Relaxed structures: amorphous SiO2/HfO2 with an oxide layer of 75% In and 25% Nb

Each slab has the added oxide between SiO2 below and HfO2 above. Learned potentials melted, quenched and relaxed it. DFT then relaxed only its middle, for up to 12 steps.

A slab (Hf24In6Nb2O110Si24), relaxed in r2SCAN:
166
Lattice="10.5 0 0 0 10.5 0 0 0 29" pbc="T T F"
O 2.17 0.05 5.143
O 9.89 1.242 5.102
O 4.675 0.869 5.168
O 7.197 1.579 5.345
O 4.207 8.718 5.505
O 5.341 3.475 5.623
Si 0.76 0.581 5.796
Si 3.661 10.243 5.773
Si 5.706 1.906 5.888
O 4.379 6.017 5.882
O 2.787 3.875 5.985
Si 8.631 1.666 6.096
Si 4.265 4.461 6.337
Si 4.683 7.5 6.495
O 0.191 9.733 6.502
O 1.183 1.843 6.721
O 8.65 3.185 6.685
O 0.354 4.46 6.653
O 6.298 7.531 6.757
Si 1.56 3.396 6.932
O 8.454 5.859 7.06
O 8.646 0.603 7.338
Si 9.352 4.511 7.288
O 3.704 10.429 7.398
O 5.608 1.663 7.505
Si 7.62 7.162 7.644
O 8.622 8.437 7.641
Si 9.533 9.768 7.645
O 3.813 7.754 7.851
O 4.452 4.374 7.962
Si 4.726 0.668 8.428
O 2.054 3.38 8.477
O 9.582 4.357 8.885
O 10.302 9.773 9.074
O 7.518 6.407 9.153
O 3.694 1.574 9.348
O 1.748 7.885 9.298
Si 3.355 7.66 9.414
Si 4.348 4.701 9.53
O 5.752 10.463 9.458
Si 2.49 2.539 9.736
O 3.903 6.186 9.841
Si 8.601 5.298 9.867
O 5.62 4.027 10.143
Si 0.829 9.007 10.076
O 3.138 3.923 10.52
O 1.272 2.065 10.633
O 3.933 8.596 10.615
O 9.593 6.14 10.739
O 1.877 10.058 10.71
O 7.983 4.202 10.866
Si 6.028 0.388 11.052
O 6.763 1.841 11.099
Si 6.633 3.448 11.267
O 0.083 8.298 11.303
O 1.53 5.976 11.563
O 4.56 0.562 11.694
Si 0.077 6.754 11.839
O 6.791 9.726 11.864
Si 2.483 4.765 11.957
Nb 3.225 9.754 12.051
Si 1.221 2.054 12.274
O 1.716 3.56 12.652
O 6.168 3.964 12.709
O 3.824 5.179 12.702
O 2.262 0.895 12.832
O 2.144 8.413 12.937
O 10.402 1.762 13.102
O 10.106 6.581 13.338
O 6.966 7.438 13.324
Si 6.502 8.968 13.32
Si 4.856 4.237 13.624
O 4.91 9.269 13.704
O 4.189 2.834 13.986
In 8.318 6.239 14.349
O 7.48 9.79 14.423
Si 1.668 8.473 14.495
In 0.914 0.761 14.665
O 0.185 9.172 14.746
O 8.079 4.301 14.908
O 5.102 5.134 14.947
O 2.57 9.788 14.941
O 2.197 7.215 15.327
O 9.534 1.043 15.636
Nb 8.802 9.56 15.733
O 8.634 7.763 15.82
In 3.823 2.513 15.948
Hf 4.282 9.572 15.949
Hf 9.133 3.062 15.957
O 0.094 4.329 15.99
O 5.18 0.83 16.133
Hf 3.751 6.082 16.09
O 5.061 7.774 16.169
O 1.987 1.548 16.26
O 2.824 4.3 16.44
O 7.833 10.026 17.319
O 7.738 2.704 17.5
O 2.782 9.305 17.576
Hf 1.069 4.604 17.681
O 10.416 9.57 17.701
O 5.039 2.723 17.828
O 4.898 5.846 17.812
O 7.617 6.023 17.774
O 2.423 6.365 17.806
O 10.418 2.706 17.871
O 10.444 6.332 17.92
In 6.346 7.68 17.936
In 1.071 0.879 17.992
Hf 6.345 0.968 18.006
O 5.349 9.641 17.975
In 6.422 4.376 18.158
Hf 1.205 7.959 18.268
O 2.752 0.968 19.208
O 2.579 4.188 19.196
Hf 8.991 6.147 19.337
O 7.925 8.043 19.333
Hf 9.023 9.715 19.331
O 7.867 0.943 19.436
Hf 9.067 2.7 19.407
Hf 3.7 6.089 19.444
Hf 3.843 9.582 19.364
Hf 3.819 2.678 19.489
O 7.915 4.335 19.665
O 5.212 0.939 19.798
O 10.398 0.868 19.834
O 10.411 4.468 19.76
O 5.072 7.777 19.772
O 2.559 7.957 19.761
O 5.067 4.416 19.928
O 10.399 8.018 19.857
O 3.999 2.657 21.499
O 9.25 2.651 21.495
O 3.992 6.166 21.503
O 9.244 6.161 21.496
O 3.99 9.664 21.5
O 9.241 9.661 21.493
O 1.278 2.658 21.687
O 6.527 2.659 21.687
O 1.27 6.16 21.694
O 6.519 6.162 21.697
O 1.268 9.662 21.694
O 6.518 9.66 21.695
Hf 0.156 0.91 21.979
Hf 5.406 0.911 21.982
Hf 0.161 4.406 21.978
Hf 5.41 4.408 21.983
Hf 0.155 7.911 21.98
Hf 5.403 7.912 21.988
Hf 2.743 2.659 23.081
Hf 7.995 2.656 23.078
Hf 2.741 6.161 23.085
Hf 7.994 6.159 23.08
Hf 2.739 9.662 23.084
Hf 7.991 9.659 23.08
O 9.289 4.405 23.446
O 1.592 0.914 23.509
O 4.034 0.911 23.456
O 6.844 0.912 23.508
O 9.284 0.905 23.453
O 1.597 4.408 23.507
O 4.038 4.41 23.452
O 6.85 4.407 23.508
O 1.592 7.911 23.507
O 4.033 7.916 23.46
O 6.845 7.91 23.51
O 9.285 7.911 23.451

A slab (Hf24In6Nb2O110Si24), relaxed in r2SCAN:
166
Lattice="10.5 0 0 0 10.5 0 0 0 29" pbc="T T F"
O 2.688 8.373 5.13
O 8.114 7.74 5.227
O 5.634 8.903 5.17
O 8.917 5.226 5.462
O 0.233 7.231 5.452
O 9.83 2.774 5.675
O 2.514 5.866 5.8
Si 4.132 8.754 5.832
O 7.098 3.295 5.879
Si 9.237 6.753 5.89
O 1.936 1.716 5.95
Si 1.753 7.309 5.978
Si 7.04 8.724 5.974
O 4.581 2.198 6.14
O 4.945 4.82 6.121
Si 8.638 3.799 6.176
O 7.721 10.191 6.193
O 3.812 10.216 6.44
O 10.269 0.332 6.546
Si 0.407 1.832 6.502
Si 5.612 3.394 6.544
Si 3.354 1.25 6.651
Si 3.883 5.871 6.695
O 4.424 7.41 6.72
Si 8.854 0.055 7.306
O 9.16 6.843 7.513
O 6.888 8.104 7.496
O 1.863 7.658 7.597
O 8.757 3.938 7.803
O 0.353 2.418 8.04
O 5.71 3.415 8.148
O 3.043 1.366 8.22
O 8.46 1.379 8.156
O 3.432 5.638 8.25
Si 8.254 7.881 8.367
O 9.001 9.326 8.35
Si 9.342 2.672 8.634
Si 2.546 6.866 8.875
O 3.647 7.771 9.602
Si 5.39 3.987 9.695
Si 3.512 1.493 9.785
O 8.021 7.267 9.815
O 1.422 6.446 9.947
O 4.228 2.934 10.117
O 9.494 2.649 10.212
O 4.393 0.223 10.315
O 5.033 5.55 10.361
O 6.766 3.666 10.475
O 2.159 1.632 10.714
Si 4.407 7.029 10.839
O 5.324 8.262 11.374
O 1.03 8.593 11.446
Si 1.554 7.044 11.467
In 8.737 6.745 11.616
Si 5.022 9.893 11.628
Si 9.576 1.917 11.65
O 10.05 0.377 11.758
O 3.127 6.787 11.903
Si 7.268 3.684 12.021
Si 1.833 2.28 12.143
O 6.303 0.118 12.212
O 8.168 2.317 12.292
O 8.122 4.997 12.333
Si 10.381 9.37 12.349
O 0.28 2.796 12.358
O 0.48 6.202 12.354
O 2.563 3.691 12.503
O 9.041 8.525 12.455
O 3.83 9.921 12.758
O 6.082 3.317 13.049
O 1.998 1.218 13.338
In 0.945 4.663 13.68
In 4.193 3.735 13.813
O 0.607 9.404 13.831
Si 3.328 0.469 13.876
In 6.632 1.236 13.902
O 4.378 1.685 14.142
O 5.066 5.423 14.62
O 8.464 1.173 14.719
O 2.601 4.797 14.996
O 10.055 4.793 15.096
O 2.984 10.114 15.223
O 7.458 6.38 15.346
O 5.783 0.056 15.561
Si 6.313 5.316 15.677
O 4.696 7.833 15.705
Nb 0.863 9.12 15.656
O 9.903 8 15.87
O 6.892 3.858 16.04
Hf 3.6 6.177 16.068
Hf 9.23 6.116 16.197
O 2.048 7.651 16.242
O 0.668 0.387 16.251
Nb 4.574 9.515 16.376
In 9.22 1.263 16.52
O 5.38 5.54 17.082
O 0.219 5.877 17.82
O 8.438 10.113 17.843
O 0.13 2.317 17.898
O 8.163 5.52 17.872
O 3.123 9.677 17.887
O 8.038 2.306 18.046
O 2.895 5.841 17.979
O 5.63 9.477 18.006
O 5.523 2.227 18.066
O 2.712 2.344 18.075
Hf 6.724 3.96 18.137
O 0.55 9.224 18.063
Hf 1.467 0.658 18.37
In 1.42 4.052 18.367
Hf 1.432 7.463 18.402
Hf 6.721 0.626 18.521
O 5.237 4.23 19.535
Hf 9.323 9.307 19.534
Hf 4.084 2.37 19.571
Hf 9.367 2.409 19.649
Hf 9.197 5.889 19.599
Hf 4.233 9.318 19.639
Hf 4.152 5.895 19.677
O 5.161 7.538 19.683
O 10.483 0.61 19.764
O 10.399 4.152 19.821
O 10.487 7.505 19.774
O 2.694 0.615 20.035
O 5.242 0.586 19.956
O 7.873 4.059 20.002
O 2.663 7.657 19.984
O 8.06 7.677 20.016
O 7.943 0.615 20.121
O 2.745 4.125 20.073
O 3.834 2.375 21.71
O 9.085 2.367 21.712
O 3.84 5.867 21.71
O 9.089 5.87 21.709
O 3.839 9.365 21.712
O 9.088 9.367 21.712
O 1.309 2.368 21.907
O 6.559 2.369 21.906
O 1.315 5.871 21.901
O 6.564 5.87 21.909
O 1.312 9.369 21.907
O 6.562 9.368 21.903
Hf 2.425 0.619 22.196
Hf 7.676 0.619 22.196
Hf 2.428 4.12 22.194
Hf 7.676 4.119 22.195
Hf 2.431 7.62 22.196
Hf 7.68 7.619 22.197
Hf 5.088 2.369 23.293
Hf 10.339 2.367 23.296
Hf 5.093 5.869 23.296
Hf 10.346 5.869 23.291
Hf 5.096 9.367 23.294
Hf 10.343 9.366 23.295
O 0.989 0.618 23.723
O 3.799 0.625 23.665
O 6.239 0.617 23.719
O 9.048 0.62 23.669
O 0.989 4.119 23.717
O 3.796 4.122 23.67
O 6.238 4.118 23.72
O 9.049 4.122 23.666
O 0.995 7.617 23.718
O 3.804 7.618 23.67
O 6.245 7.62 23.721
O 9.055 7.62 23.669

A slab (Hf24In6Nb2O110Si24), relaxed in r2SCAN:
166
Lattice="10.5 0 0 0 10.5 0 0 0 29" pbc="T T F"
O 8.064 9.692 5.034
O 6.904 7.275 5.276
O 8.141 2.042 5.476
O 1.685 6.778 5.545
O 1.143 9.414 5.539
O 9.667 7.594 5.55
O 4.306 6.373 5.672
Si 8.178 8.204 5.739
O 1.596 1.596 5.853
O 2.412 4.269 5.913
Si 8.206 0.493 6.029
Si 0.683 7.931 6.073
O 10.346 3.455 6.228
Si 2.838 5.842 6.199
Si 5.647 7.048 6.328
Si 0.858 0.258 6.421
O 9.749 0.4 6.543
Si 1.409 3.101 6.486
Si 8.802 3.103 6.552
O 8.108 4.556 6.727
O 6.993 0.261 7.124
O 5.395 8.51 7.057
O 7.948 8.412 7.36
O 6.148 6.028 7.476
O 0.767 7.976 7.704
O 2.857 6.079 7.793
Si 6.639 9.309 7.792
O 8.52 2.298 7.949
O 1.36 10.481 7.944
Si 7.375 5.182 8.044
O 1.627 2.932 8.073
O 3.965 1.385 8.394
Si 0.899 9.18 8.794
Si 3.013 2.606 8.906
O 3.904 3.972 8.867
O 6.852 3.969 8.978
O 5.876 9.739 9.136
Si 3.157 5.379 9.226
O 8.069 6.159 9.156
Si 7.534 2.525 9.255
Si 5.053 0.635 9.395
O 6.237 1.664 9.636
O 10.107 9.262 9.717
O 2.155 9.001 9.842
O 1.823 4.965 10.067
O 3.973 6.3 10.264
O 2.444 2.443 10.427
O 8.473 2.247 10.516
O 4.096 0.282 10.621
Si 7.719 6.596 10.685
O 6.64 7.814 10.934
Si 1.642 3.699 11.077
Si 3.056 9.636 11.051
O 0.047 3.531 11.151
O 9.155 7.215 11.188
Si 9.552 8.799 11.156
O 8.258 9.751 11.296
O 7.127 5.359 11.563
Si 9.552 2.377 11.685
O 3.967 8.475 11.69
Si 3.665 6.895 11.77
O 10.399 1.046 12.015
Si 6.994 9.025 12.002
O 2.17 10.327 12.187
O 2.189 6.736 12.356
O 6.041 10.276 12.401
O 10.458 8.993 12.497
O 2.089 3.937 12.624
O 5.268 3.704 12.75
Si 5.986 5.138 12.716
O 4.812 6.264 12.752
Si 0.722 10.432 12.863
O 8.833 2.847 13.026
O 7.555 8.289 13.339
In 0.977 5.625 13.528
Nb 5.736 0.966 13.882
O 9.417 5.659 13.851
O 4.056 1.57 14.095
In 3.631 3.648 14.113
O 6.783 5.345 14.161
O 0.83 0.173 14.425
Hf 8.399 3.935 14.559
Hf 8.818 7.511 14.606
O 6.843 2.277 14.769
O 2.223 4.934 15.096
O 0.483 7.282 15.234
O 5.931 10.212 15.178
O 9.092 9.226 15.69
O 9.828 3.731 15.81
O 4.952 3.942 15.841
O 7.338 7.338 15.961
In 0.748 9.385 15.979
Hf 5.841 5.772 16.06
O 4.103 6.71 16.06
Hf 1.978 6.386 16.451
O 7.36 4.266 16.582
Hf 7.243 9.435 16.6
Nb 6.19 2.52 16.774
O 2.433 8.402 16.77
O 7.496 1.009 17.024
O 4.542 1.832 17.338
In 9.342 4.461 17.662
O 0.418 5.852 17.84
Hf 4.103 7.941 17.918
O 5.575 9.346 17.862
O 0.548 10.132 17.941
O 5.71 6.395 18.011
O 2.85 6.33 18.41
In 9.27 0.549 18.461
O 8.047 9.25 18.462
O 6.339 2.92 18.62
O 9.783 2.654 18.7
O 2.726 3.681 19.209
Hf 4.293 2.408 19.257
O 8.131 4.918 19.424
O 3.231 8.815 19.445
O 2.629 1.15 19.542
Hf 1.324 6.152 19.663
Hf 1.593 9.799 19.708
Hf 6.494 9.809 19.725
Hf 1.151 2.632 19.782
Hf 6.438 5.93 19.781
O 7.914 0.832 20.001
In 7.887 2.874 20.068
O 0.551 7.928 20.154
O 5.825 7.892 20.245
O 0.204 0.835 20.319
O 5.268 0.873 20.252
O 5.299 4.434 20.304
O 0.342 4.478 20.305
O 1.467 2.678 21.892
O 6.722 2.674 21.9
O 1.471 6.173 21.892
O 6.722 6.168 21.897
O 1.467 9.671 21.891
O 6.716 9.677 21.899
O 4.192 2.674 22.085
O 9.443 2.678 22.096
O 4.195 6.174 22.093
O 9.443 6.177 22.089
O 4.191 9.676 22.094
O 9.437 9.674 22.084
Hf 0.052 0.924 22.372
Hf 5.307 0.926 22.383
Hf 0.058 4.428 22.377
Hf 5.309 4.423 22.38
Hf 0.056 7.927 22.374
Hf 5.305 7.925 22.38
Hf 2.719 2.673 23.476
Hf 7.97 2.675 23.487
Hf 2.719 6.173 23.48
Hf 7.972 6.174 23.482
Hf 2.716 9.674 23.479
Hf 7.97 9.673 23.48
O 1.42 0.924 23.845
O 1.424 7.926 23.849
O 3.861 0.928 23.904
O 6.673 0.928 23.859
O 9.115 0.92 23.9
O 1.421 4.429 23.855
O 3.863 4.42 23.899
O 6.673 4.424 23.858
O 9.117 4.429 23.905
O 3.865 7.923 23.904
O 6.676 7.923 23.85
O 9.118 7.926 23.902

A slab (Hf24In6Nb2O110Si24), relaxed in r2SCAN:
166
Lattice="10.5 0 0 0 10.5 0 0 0 29" pbc="T T F"
O 3.106 8.949 5.096
O 0.48 10.253 5.125
O 5.95 8.423 5.247
O 4.925 0.256 5.576
O 8.492 9.428 5.683
O 8.967 1.576 5.825
Si 4.584 9.181 5.774
Si 1.683 9.349 5.819
O 7.892 6.78 5.922
Si 9.61 0.079 6.003
Si 7.364 8.308 6.091
O 0.907 7.991 6.212
O 6.48 2.259 6.339
O 8.209 4.13 6.515
O 10.202 5.732 6.634
Si 8.014 2.541 6.747
Si 5.309 1.259 6.78
Si 8.597 5.654 6.866
O 3.987 2.076 7.149
O 2.145 10.183 7.131
Si 0.682 6.831 7.29
O 4.511 8.769 7.368
O 10.131 0.107 7.561
O 2.105 6.207 7.662
O 7.072 8.589 7.674
O 5.833 0.377 8.043
Si 1.116 0.447 8.124
O 1.533 2.036 8.109
O 8.243 2.182 8.319
Si 3.064 2.583 8.347
Si 5.747 9.278 8.313
O 3.358 4.165 8.415
O 8.265 6.064 8.415
O 0.012 7.313 8.695
Si 2.675 5.5 8.982
Si 9.094 7.035 9.457
O 1.182 10.39 9.629
O 3.739 1.97 9.761
Si 7.959 2.17 9.885
O 1.505 4.721 9.914
O 8.57 8.533 9.877
O 5.601 8.973 9.854
O 3.337 6.544 10.02
O 6.391 1.971 10.196
O 8.863 0.869 10.254
O 8.376 3.564 10.567
O 9.2 6.135 10.786
Si 8.728 9.859 10.828
Si 4.937 1.851 10.88
O 1.588 8.284 11.054
Si 1.058 9.809 11.13
Si 2.552 7.052 11.385
Si 5.914 9.499 11.351
Si 1.398 4.36 11.508
O 4.935 0.311 11.552
Si 8.945 4.72 11.56
O 10.054 9.649 11.698
O 7.393 10.021 11.708
O 2.152 2.994 12.002
O 4.844 3.087 11.965
O 10.396 4.145 12.001
O 1.748 0.367 12.123
O 5.997 8.074 12.14
O 1.968 5.748 12.162
O 3.578 7.694 12.413
O 8.061 4.981 12.85
Si 2.108 1.688 12.991
Si 4.98 7.204 13.019
O 5.106 5.582 13.072
Si 4.893 3.959 13.36
O 3.449 1.168 13.764
O 1.006 2.076 14.15
O 6.053 3.281 14.31
O 3.671 3.692 14.404
O 4.975 7.97 14.451
O 1.798 8.632 14.511
In 7.871 4.195 14.698
In 3.71 9.808 14.766
O 8.648 2.169 14.857
O 5.621 0.554 15.249
O 7.806 8.979 15.256
In 7.683 0.474 15.438
Hf 4.455 2.16 15.567
Nb 10.479 2.352 15.683
O 10.122 7.096 15.689
O 6.801 5.855 15.783
O 9.654 4.226 15.867
Nb 1.471 7.565 15.915
O 2.75 6.099 15.977
Hf 8.212 7.339 16.146
In 4.759 6.892 16.159
O 10.127 0.664 16.347
O 3.069 0.916 16.355
O 3.353 8.648 16.501
O 0.94 3.191 17.208
O 5.147 3.038 17.306
O 1.031 8.594 17.552
O 5.654 8.005 17.692
O 7.981 0.584 17.768
O 8.116 3.377 17.809
In 2.781 4.732 17.786
O 8.327 8.543 17.841
O 4.69 5.649 17.908
O 1.036 5.908 17.927
O 8.292 5.959 17.884
Hf 9.892 4.569 18.004
Hf 2.909 10.057 17.968
O 4.867 0.256 18.096
Hf 6.482 4.524 18.153
Hf 9.947 9.997 18.185
O 1.184 0.461 18.372
Hf 6.544 9.705 18.427
O 3.105 3.173 19.089
O 3.097 8.38 19.249
Hf 4.737 1.901 19.358
Hf 8.168 2.018 19.403
Hf 1.286 7.27 19.439
In 1.325 2.171 19.473
O 9.976 3.157 19.46
Hf 4.779 7.152 19.451
Hf 8.348 7.238 19.524
O 6.371 3.188 19.641
O 10.075 8.424 19.639
O 9.607 0.561 19.844
O 6.511 5.848 19.806
O 3.147 0.671 19.904
O 6.538 0.666 19.926
O 9.936 5.862 19.889
O 2.971 5.953 19.889
O 6.564 8.425 19.944
O 1.233 1.798 21.547
O 4.734 1.798 21.551
O 8.235 1.799 21.55
O 1.236 7.05 21.556
O 4.735 7.045 21.554
O 8.238 7.05 21.553
O 1.238 4.522 21.746
O 4.737 4.519 21.747
O 1.238 9.771 21.749
O 4.738 9.769 21.745
O 8.236 9.771 21.747
O 8.238 4.522 21.751
Hf 2.988 0.383 22.031
Hf 6.488 0.385 22.034
Hf 9.986 0.385 22.032
Hf 2.988 5.636 22.036
Hf 6.487 5.634 22.035
Hf 9.987 5.637 22.038
Hf 1.237 3.047 23.133
Hf 4.736 3.047 23.137
Hf 8.237 3.047 23.137
Hf 1.236 8.3 23.141
Hf 4.737 8.298 23.137
Hf 8.236 8.299 23.138
O 2.986 1.751 23.502
O 6.488 1.751 23.508
O 9.986 1.752 23.504
O 2.988 7.002 23.509
O 6.487 7.002 23.507
O 9.986 7.004 23.512
O 2.987 4.193 23.561
O 6.486 4.193 23.562
O 9.99 4.192 23.561
O 2.988 9.444 23.561
O 6.485 9.444 23.562
O 9.986 9.446 23.56

A slab (Hf24In6Nb2O110Si24), relaxed in r2SCAN:
166
Lattice="10.5 0 0 0 10.5 0 0 0 29" pbc="T T F"
O 5.563 3.87 5.089
O 8.309 4.967 5.104
O 2.836 3.386 5.324
O 0.028 6.51 5.363
O 0.514 9.245 5.479
O 0.252 3.848 5.587
O 1.137 1.319 5.781
Si 7.028 4.199 5.791
Si 9.777 5.136 5.825
O 6.629 0.207 5.984
O 9.182 0.542 6.003
O 7.637 2.713 6
Si 4.324 3.213 5.966
O 4.456 1.588 6.094
Si 1.472 2.885 6.06
O 4.326 9.26 6.143
Si 0.607 7.782 6.193
Si 0.201 0.11 6.314
Si 5.103 0.162 6.536
Si 7.81 1.194 6.499
O 2.194 7.564 6.511
O 6.644 5.121 7.086
Si 3.623 8.075 7.082
O 4.559 6.758 7.296
O 4.365 4.037 7.388
O 9.522 5.233 7.413
O 10.154 7.907 7.517
O 1.792 2.909 7.652
Si 5.218 5.362 7.855
O 0.399 10.289 7.936
O 5.194 0.178 8.143
O 7.838 1.337 8.101
O 3.38 8.829 8.508
Si 10.381 8.952 8.749
Si 9.501 4.751 8.94
Si 1.664 3.353 9.229
O 5.816 2.634 9.256
O 8.475 3.52 9.306
O 0.589 4.583 9.277
Si 4.192 10.052 9.251
Si 7.408 2.255 9.355
O 5.425 5.536 9.427
O 3.21 3.557 9.686
O 1.109 8.653 9.744
O 9.072 8.693 9.707
O 3.618 0.982 9.806
O 8.937 5.981 9.805
Si 4.36 2.444 10.028
O 1.006 2.441 10.402
Si 9.067 7.333 10.642
O 4.782 9.268 10.556
O 7.557 1.376 10.712
In 5.948 6.02 11.259
Si 1.214 8.301 11.323
O 7.665 7.296 11.482
O 2.746 7.72 11.521
O 4.763 2.635 11.559
O 10.412 7.311 11.569
O 9.895 1.197 11.851
Si 4.037 8.659 11.89
Si 0.648 2.217 11.97
Si 8.31 1.24 12.137
O 1.078 9.569 12.267
O 5.228 7.684 12.516
O 1.95 1.536 12.651
O 5.591 4.836 12.814
Si 4.549 3.579 12.854
O 3.727 9.807 12.931
O 3.032 4.052 13.023
In 7.034 8.56 13.012
O 7.965 10.358 12.979
O 8.018 2.476 13.109
O 0.206 3.373 13.086
Nb 2.016 0.005 13.756
O 5.023 2.613 14.073
O 8.495 7.959 14.312
O 1.866 8.608 14.514
O 0.348 0.461 14.615
Hf 9.145 3.203 14.559
In 1.788 4.142 14.613
O 8.339 4.924 14.846
In 9.235 9.84 14.939
O 3.239 0.79 15.07
O 2.935 5.827 15.2
O 0.413 5.984 15.198
Si 4.305 1.966 15.346
Hf 8.972 6.559 15.688
Nb 1.735 7.339 15.764
O 8.273 1.971 15.898
O 0.331 3.254 15.892
In 4.822 6.25 15.913
O 7.358 10.072 16.022
O 3.477 3.158 16.109
O 6.646 7.174 16.118
O 10.338 8.343 16.168
O 5.54 1.489 16.28
O 3.619 7.894 16.364
Si 7.084 1.122 16.559
Hf 6.989 8.512 17.588
O 4.867 5.167 17.714
O 8.758 7.101 17.715
O 9.071 4.559 17.793
O 1.542 7.289 17.785
Hf 0.208 3.453 17.913
O 1.779 4.747 17.928
O 5.298 9.598 17.994
O 1.534 9.859 18.031
Hf 3.558 3.57 18.114
O 8.705 9.594 18.118
O 7.174 1.242 18.209
In 3.37 8.756 18.207
Hf 10.409 8.497 18.271
O 2.02 2.28 18.482
O 10.132 1.788 18.99
O 4.763 2.334 19.018
O 6.57 7.32 19.13
Hf 5.306 0.548 19.445
Hf 8.757 5.723 19.361
Hf 8.65 0.536 19.487
Hf 1.502 0.697 19.48
Hf 1.734 6.023 19.497
Hf 5.253 5.941 19.559
O 3.52 7.173 19.556
O 10.414 7.1 19.717
O 0.008 4.581 19.94
O 3.417 10.248 19.894
O 3.435 4.647 19.978
O 6.984 4.819 19.998
O 10.391 9.905 19.996
O 6.955 10.053 20.096
O 1.691 0.626 21.629
O 5.196 0.624 21.628
O 8.694 0.627 21.629
O 1.7 5.876 21.642
O 5.199 5.875 21.642
O 8.701 5.881 21.648
O 1.695 3.349 21.833
O 5.198 3.349 21.83
O 8.697 3.353 21.837
O 1.699 8.597 21.826
O 5.198 8.594 21.826
O 8.698 8.599 21.834
Hf 3.447 4.464 22.122
Hf 6.947 4.467 22.127
Hf 10.448 4.467 22.13
Hf 3.448 9.713 22.108
Hf 6.947 9.712 22.112
Hf 10.449 9.715 22.11
Hf 1.694 1.874 23.216
Hf 5.196 1.874 23.215
Hf 8.694 1.875 23.218
Hf 1.701 7.13 23.224
Hf 5.198 7.128 23.225
Hf 8.7 7.131 23.23
O 3.446 0.581 23.58
O 6.944 0.58 23.585
O 10.443 0.58 23.585
O 3.445 3.022 23.646
O 6.944 3.022 23.649
O 3.451 5.833 23.597
O 6.949 5.833 23.602
O 10.456 5.834 23.605
O 3.449 8.278 23.645
O 6.947 8.276 23.646
O 10.452 8.277 23.644
O 10.445 3.021 23.651
